Relaxed structures: amorphous Fe74Si13Zr7Ta6

A learned potential made each cell by melting and quenching, and DFT then relaxed it at 0 K.

A cell of the glass, with its volume free (74 Fe, 13 Si, 6 Ta and 7 Zr atoms), relaxed in r2SCAN:
100
Lattice="10.9168 0 0 0 10.9168 0 0 0 10.9168" pbc="T T T"
Fe 2.792 2.66 0.174
Ta 10.262 8.13 0.257
Fe 6.402 0.409 0.411
Fe 0.418 2.866 0.437
Fe 7.879 9.241 0.656
Zr 9.354 0.731 0.884
Fe 1.593 0.725 1.037
Fe 1.755 4.873 1.048
Fe 4.831 4.396 1.138
Fe 10.187 5.657 1.255
Fe 3.645 6.688 1.304
Fe 7.543 4.846 1.421
Si 8.096 7.065 1.499
Fe 5.378 9.311 1.461
Fe 7.025 2.512 1.638
Fe 2.984 9.62 1.654
Zr 4.311 1.452 2.077
Fe 9.641 3.416 2.235
Fe 1.475 7.32 2.224
Fe 0.566 9.733 2.305
Fe 7.018 10.859 2.626
Fe 1.566 2.961 2.843
Fe 9.904 7.842 2.774
Fe 3.136 4.804 2.98
Ta 5.834 6.05 2.954
Fe 10.868 1.141 3.085
Fe 4.296 8.021 3.234
Fe 2.29 0.533 3.356
Si 5.26 3.616 3.403
Fe 0.414 5.363 3.423
Fe 8.768 5.785 3.388
Si 8.534 1.546 3.492
Fe 9.47 10.092 3.718
Fe 7.662 3.767 3.813
Fe 4.801 10.459 3.847
Zr 7.224 8.465 3.867
Si 2.44 9.204 3.928
Fe 6.218 1.661 4.124
Fe 10.232 3.205 4.453
Fe 2.619 6.731 4.487
Fe 0.44 8.096 4.475
Fe 3.583 2.466 4.788
Si 1.184 1.808 5.04
Fe 4.354 5.09 5.107
Fe 0.735 10.347 5.174
Fe 7.118 5.962 5.297
Fe 9.548 6.923 5.338
Fe 7.439 10.829 5.297
Fe 9.804 0.916 5.45
Fe 5.045 7.295 5.473
Fe 3.047 0.098 5.654
Zr 1.599 4.457 5.735
Fe 8.026 2.374 5.85
Fe 6.156 3.725 5.788
Fe 8.983 4.642 5.767
Fe 5.183 9.571 5.973
Fe 2.967 8.552 6.169
Ta 5.297 1.245 6.507
Fe 0.93 7.153 6.588
Fe 7.068 8.003 6.602
Zr 9.462 9.266 6.663
Fe 10.557 2.809 6.947
Si 4.003 3.688 7.027
Fe 3.432 6.215 7.016
Fe 2.207 1.782 7.128
Si 0.02 0.565 7.505
Fe 10.453 5.206 7.528
Si 8.579 6.524 7.573
Fe 6.728 10.048 7.645
Fe 8.48 1.018 7.687
Ta 6.027 5.678 7.681
Fe 1.237 9.556 7.665
Fe 4.965 7.985 8.088
Ta 8.388 3.862 8.233
Fe 5.919 3.111 8.288
Ta 3.685 10.282 8.26
Si 1.547 5.767 8.424
Fe 2.525 7.844 8.558
Fe 10.726 7.557 8.761
Fe 3.663 2.075 8.854
Fe 5.802 0.804 8.992
Si 1.425 3.222 8.966
Fe 8.042 8.286 9.146
Fe 10.102 1.955 9.365
Fe 10.292 10.114 9.394
Fe 1.503 0.836 9.467
Si 7.958 10.646 9.595
Zr 3.742 4.912 9.659
Fe 5.852 9.45 9.846
Fe 7.572 2.075 9.93
Fe 10.901 4.925 9.968
Fe 8.662 6.058 10.008
Fe 6.636 4.336 10.234
Fe 1.553 9.495 10.333
Si 3.757 8.488 10.497
Si 5.219 2.47 10.61
Fe 3.844 0.16 10.697
Zr 6.006 6.88 10.74
Fe 1.629 6.964 10.657
Fe 8.997 3.638 10.889

A cell of the glass, with its volume free (74 Fe, 13 Si, 6 Ta and 7 Zr atoms), relaxed in r2SCAN:
100
Lattice="10.9095 0 0 0 10.9095 0 0 0 10.9095" pbc="T T T"
Fe 4.101 3.48 0.021
Fe 8.433 4.792 0.25
Fe 2.912 10.475 0.333
Fe 4.414 5.913 0.382
Fe 3.629 8.306 0.466
Fe 9.424 9.804 0.548
Fe 6.221 4.105 1.027
Fe 6.865 6.4 1.025
Si 5.257 10.179 0.99
Fe 5.92 1.801 1.146
Fe 8.277 2.559 1.061
Fe 7.402 8.759 1.156
Si 10.346 1.354 1.3
Fe 9.432 6.848 1.267
Si 3.592 1.48 1.427
Zr 0.884 8.561 1.649
Ta 10.626 4.206 1.801
Fe 2.02 3.161 2.039
Fe 1.551 0.508 2.104
Fe 5.273 7.831 2.088
Zr 7.745 0.204 2.445
Zr 2.764 5.975 2.369
Fe 8.086 4.955 2.701
Fe 4.34 3.39 2.751
Si 9.228 8.592 2.775
Fe 5.592 5.469 2.899
Zr 3.461 9.484 3.082
Fe 10.442 10.607 3.127
Fe 9.208 2.482 3.242
Fe 6.754 2.916 3.243
Fe 5.17 0.894 3.286
Fe 10.786 6.446 3.323
Fe 7.221 7.362 3.368
Fe 2.926 1.614 3.865
Fe 0.484 1.773 3.894
Fe 5.903 9.449 4.174
Si 9.711 4.489 4.404
Fe 4.726 7.147 4.448
Zr 1.54 4.196 4.632
Fe 2.065 7.397 4.56
Fe 10.795 8.6 4.568
Fe 1.686 10.295 4.664
Si 9.166 0.843 4.811
Fe 4.108 4.973 4.781
Fe 8.371 9.563 4.763
Fe 8.943 6.841 4.947
Fe 6.789 0.687 5.117
Fe 6.889 5.268 5.073
Fe 4.132 0.053 5.351
Fe 7.976 2.876 5.49
Zr 5.183 2.701 5.578
Fe 6.721 7.844 5.783
Fe 0.155 6.177 5.901
Fe 10.336 2.541 6.007
Fe 10.852 10.827 6.117
Ta 1.968 1.709 6.364
Ta 4.043 8.587 6.399
Fe 9.137 4.815 6.595
Fe 2.641 6.113 6.606
Fe 9.186 8.714 6.717
Ta 1.04 8.4 6.817
Fe 6.375 10.035 6.837
Fe 3.332 3.843 6.853
Fe 5.173 5.792 6.936
Fe 8.697 0.395 7.106
Fe 2.452 10.298 7.125
Fe 6.964 3.975 7.393
Fe 7.689 6.452 7.42
Fe 4.348 0.887 7.569
Fe 8.904 2.628 8.017
Zr 0.629 4.181 7.997
Fe 9.926 6.849 8.087
Si 5.974 7.916 8.1
Fe 6.69 1.079 8.312
Si 0.073 1.445 8.317
Fe 10.586 9.969 8.416
Si 5.052 3.147 8.533
Fe 1.353 6.621 8.58
Fe 2.763 2.67 8.905
Si 8.776 4.825 8.899
Fe 3.368 5.038 8.966
Fe 3.858 7.334 8.959
Ta 8.007 9.387 8.988
Fe 4.665 9.822 9.143
Si 2.475 0.385 9.154
Fe 2.038 8.901 9.406
Ta 6.121 5.468 9.514
Fe 9.135 0.865 9.853
Fe 7.199 2.926 9.854
Fe 4.68 1.191 10.044
Fe 8.292 7.015 10.007
Si 10.561 8.173 10.043
Fe 10.084 3.157 10.233
Fe 10.636 5.713 10.398
Fe 5.844 8.096 10.475
Fe 6.988 0.138 10.592
Fe 0.56 10.625 10.591
Fe 1.36 2.015 10.743
Si 2.113 6.713 10.708
Fe 1.772 4.4 10.796

A cell of the glass, with its volume free (74 Fe, 13 Si, 6 Ta and 7 Zr atoms), relaxed in r2SCAN:
100
Lattice="10.9342 0 0 0 10.9342 0 0 0 10.9342" pbc="T T T"
Fe 10.377 0.16 0.005
Fe 8.374 1.779 0.131
Fe 1.448 9.58 0.065
Fe 0.237 6.709 0.421
Si 1.678 1.285 0.567
Fe 6.912 5.632 0.578
Si 4.093 4.325 0.669
Fe 6.403 3.107 0.877
Fe 1.569 3.776 0.882
Zr 9.339 4.275 0.934
Si 4.082 8.605 0.999
Fe 2.571 6.274 1.17
Fe 9.974 8.933 1.26
Fe 6.615 7.924 1.539
Fe 3.926 2.069 1.609
Fe 10.564 2.157 1.757
Fe 2.864 10.541 1.82
Zr 5.948 10.721 1.865
Fe 8.965 0.181 2.072
Fe 0.495 10.852 2.128
Ta 1.404 8.318 2.322
Fe 8.015 2.333 2.622
Fe 0.698 5.245 2.609
Zr 4.883 6.162 2.675
Zr 9.329 6.777 2.72
Fe 2.946 4.233 2.85
Fe 1.8 1.96 2.986
Fe 7.407 4.8 2.952
Fe 5.392 3.51 3.248
Si 7.883 9.139 3.206
Fe 3.866 8.66 3.392
Fe 10.162 9.492 3.585
Fe 9.784 4.026 3.709
Fe 3.818 0.188 3.79
Fe 2.358 6.445 3.985
Fe 5.86 1.361 4.116
Fe 6.852 7.249 4.169
Fe 1.602 10.401 4.161
Fe 8.06 0.297 4.314
Ta 10.368 1.54 4.297
Fe 3.663 2.473 4.542
Fe 5.846 9.654 4.636
Fe 0.905 8.228 4.865
Ta 7.658 2.928 5.124
Ta 1.313 3.937 5.057
Fe 3.79 4.802 5.121
Fe 6.082 5.077 5.12
Si 8.397 5.527 5.124
Fe 10.834 6.031 5.162
Fe 9.143 7.816 5.161
Fe 4.669 7.167 5.389
Fe 1.903 1.382 5.59
Si 3.385 9.161 5.642
Fe 10.449 10.285 5.706
Fe 4.295 0.358 6.061
Fe 9.788 3.751 6.184
Fe 8.12 9.589 6.21
Fe 6.696 0.647 6.261
Fe 5.243 2.827 6.399
Fe 6.899 6.999 6.628
Fe 9.081 1.216 6.652
Zr 2.284 6.774 6.797
Fe 1.605 10.289 6.777
Si 10.641 8.124 6.946
Fe 5.794 9.264 7.047
Fe 2.863 3.643 7.238
Fe 7.348 4.541 7.335
Fe 4.873 5.219 7.285
Fe 9.361 6.07 7.255
Fe 0.458 2.041 7.42
Fe 0.645 4.61 7.634
Fe 3.065 1.338 7.843
Fe 10.123 10.229 8.028
Fe 7.365 2.221 8.084
Fe 3.569 9.669 8.13
Fe 5.331 0.581 8.222
Fe 4.628 7.321 8.17
Fe 8.403 8.202 8.294
Fe 7.642 10.712 8.398
Fe 9.526 3.555 8.611
Si 1.37 8.93 8.62
Fe 0.387 6.774 8.808
Si 9.49 1.246 8.985
Fe 6.791 6.349 8.999
Fe 1.157 0.338 9.171
Zr 4.994 3.196 9.26
Ta 2.792 5.357 9.437
Fe 9.163 5.814 9.542
Fe 2.286 2.752 9.637
Si 7.53 4.019 9.785
Fe 10.284 8.68 9.838
Fe 2.973 7.924 9.907
Zr 5.914 8.983 9.854
Si 0.333 4.705 9.987
Ta 3.785 0.167 10.333
Si 6.342 0.848 10.31
Fe 0.008 2.433 10.271
Fe 4.796 6.536 10.712
Fe 8.254 10.069 10.677
Si 8.358 7.549 10.864

A cell of the glass, with its volume free (74 Fe, 13 Si, 6 Ta and 7 Zr atoms), relaxed in r2SCAN:
100
Lattice="10.9157 0 0 0 10.9157 0 0 0 10.9157" pbc="T T T"
Fe 0.952 0.607 0.13
Fe 1.343 6.516 0.219
Zr 0.611 3.485 0.441
Fe 7.407 10.739 0.428
Si 9.572 1.308 0.587
Si 3.253 2.06 0.637
Fe 3.019 4.443 0.563
Fe 5.877 7.506 0.636
Fe 7.154 2.224 1.072
Fe 9.809 5.484 1.085
Fe 7.359 4.799 1.195
Fe 9.463 9.68 1.302
Fe 5.099 3.622 1.391
Fe 3.875 6.417 1.432
Fe 8.211 7.28 1.521
Fe 5.255 0.438 1.613
Fe 4.11 9.151 1.69
Fe 2.775 0.299 2.034
Fe 10.744 7.534 2.03
Si 0.812 9.882 1.962
Fe 9.096 3.193 2.051
Si 2.15 7.858 2.18
Fe 1.743 5.571 2.445
Fe 8.337 0.699 2.595
Fe 6.029 6.199 2.703
Ta 0.227 1.369 2.775
Fe 2.28 3.165 2.787
Zr 6.788 9.202 2.763
Fe 4.614 2.088 3.297
Fe 6.843 3.478 3.321
Fe 4.018 4.735 3.35
Fe 8.337 5.606 3.407
Ta 10.684 4.385 3.463
Fe 10.18 10.006 3.661
Si 9.168 7.928 3.768
Si 4.38 10.385 3.778
Fe 1.967 9.582 3.989
Fe 6.497 0.818 4.089
Fe 2.578 0.986 4.294
Fe 0.774 7.483 4.291
Zr 3.998 7.502 4.251
Zr 9.019 1.933 4.864
Fe 0.958 2.606 4.926
Fe 1.701 5.217 4.897
Fe 5.785 5.216 4.885
Fe 8.251 10.081 4.994
Si 3.355 3.158 5.081
Fe 0.479 0.09 5.429
Fe 9.86 6.264 5.373
Zr 7.253 7.33 5.553
Fe 5.822 9.679 5.56
Fe 6.201 2.908 5.721
Si 7.992 4.566 5.656
Fe 4.666 1.044 5.753
Fe 10.355 4.112 6.131
Fe 3.776 5.275 6.127
Fe 10.277 8.75 6.113
Fe 3.332 9.814 6.109
Fe 2.079 7.717 6.455
Fe 7.03 0.662 6.568
Fe 2.431 1.399 6.638
Fe 1.784 3.857 6.907
Fe 4.693 7.292 6.861
Fe 0.125 1.949 7.044
Fe 9.394 0.223 7.205
Si 0.428 6.019 7.242
Fe 4.011 3.124 7.365
Fe 7.999 9.317 7.381
Ta 8.502 2.81 7.657
Ta 6.006 4.908 7.726
Fe 8.855 5.318 7.9
Si 5.546 9.186 7.893
Zr 1.203 10.365 8.047
Fe 5.956 2.138 8.097
Fe 4.232 0.349 8.157
Si 7.167 7.204 8.191
Fe 9.484 7.638 8.222
Fe 0.046 3.83 8.537
Fe 3.265 8.788 8.487
Zr 2.889 5.645 8.828
Fe 0.899 7.802 8.796
Fe 6.854 10.782 8.855
Ta 2.118 2.198 9.069
Fe 10.407 1.635 9.292
Fe 5.154 7.251 9.279
Fe 10.546 5.762 9.631
Fe 7.988 1.561 9.734
Fe 4.378 3.322 9.689
Ta 9.549 10.144 9.656
Fe 6.755 3.609 9.95
Fe 7.916 6.05 10.105
Fe 7.604 8.556 10.194
Fe 5.412 1.287 10.324
Fe 9.072 3.704 10.35
Fe 5.284 9.645 10.415
Fe 3.139 10.671 10.5
Si 5.309 5.342 10.567
Si 3.352 8.009 10.647
Fe 9.948 7.737 10.698
Fe 1.16 9.05 10.79
